Relaxed structures from a DFT study of a free-standing (011) film of 3 cation layers cut from polar orthorhombic (Pmn21) HfO2; indexed on a 3.4 × 5.1 × 3.8 Å cell, bare, faces named by its polarization as cut

They can include metastable forms, forms that only their symmetry keeps from distorting, and reference structures, such as a clean host or a free molecule. Many lattices were held, and may come from another functional. Learned potentials proposed many of the starting structures, and made any amorphous part.

A film (12 Hf and 24 O atoms), relaxed in r2SCAN+rVV10:
36
Lattice="6.8114 0 0 3.4057 6.3776 0 0 0 21.5" pbc="T T F"
O 3.403 0.429 6.985
O 6.808 0.428 6.985
O 5.106 4.038 6.982
O 8.512 4.037 6.982
Hf 3.403 4.804 7.767
Hf 6.809 4.804 7.767
Hf 1.7 1.434 7.891
Hf 5.106 1.433 7.892
O 3.403 2.568 8.404
O 6.808 2.568 8.404
O 5.106 5.986 8.745
O 8.511 5.986 8.745
O 3.403 4.574 9.894
O 6.809 4.574 9.895
O 1.7 1.691 10.062
O 5.106 1.691 10.063
Hf 3.403 2.669 10.674
Hf 6.809 2.669 10.674
Hf 5.106 5.704 10.825
Hf 8.512 5.703 10.826
O 3.403 0.304 11.437
O 6.809 0.304 11.437
O 5.106 3.798 11.605
O 8.512 3.798 11.605
O 3.403 2.387 12.755
O 6.809 2.387 12.755
O 5.106 5.804 13.096
O 8.512 5.804 13.096
Hf 3.403 0.562 13.608
Hf 6.809 0.562 13.608
Hf 5.106 3.569 13.732
Hf 8.512 3.569 13.732
O 1.701 1.567 14.515
O 5.107 1.567 14.514
O 3.403 4.334 14.518
O 6.809 4.335 14.518

A film (12 Hf and 24 O atoms), relaxed in r2SCAN+rVV10:
36
Lattice="6.8114 0 0 3.4057 6.3776 0 0 0 22.8" pbc="T T F"
O 4.83 4.779 7.014
O 8.576 4.03 7.448
O 3.218 0.799 7.522
Hf 6.572 5.02 7.926
O 6.907 0.608 7.956
Hf 1.572 2.128 8.188
O 6.42 2.976 8.209
Hf 5.036 1.461 8.445
Hf 3.435 4.965 8.399
O 3.573 2.861 8.975
O 8.244 5.911 9.154
O 5.316 5.343 9.46
O 1.413 2.257 10.171
O 5.326 1.697 10.521
O 3.19 4.742 10.699
Hf 3.346 2.63 11.066
Hf 8.478 6.048 11.306
O 3.163 0.642 11.384
O 7.072 4.541 11.416
Hf 5.163 5.513 11.494
Hf 6.889 2.553 11.734
O 7.044 0.441 12.101
O 4.908 3.486 12.28
O 2.01 2.927 12.629
O 8.325 6.219 13.34
O 5.396 5.65 13.646
O 6.662 2.323 13.825
Hf 6.8 0.219 14.401
Hf 5.198 3.722 14.355
O 3.814 2.207 14.591
Hf 1.851 3.056 14.612
O 3.328 4.576 14.844
Hf 3.663 0.164 14.874
O 7.016 4.384 15.278
O 1.659 1.154 15.352
O 5.404 0.405 15.786
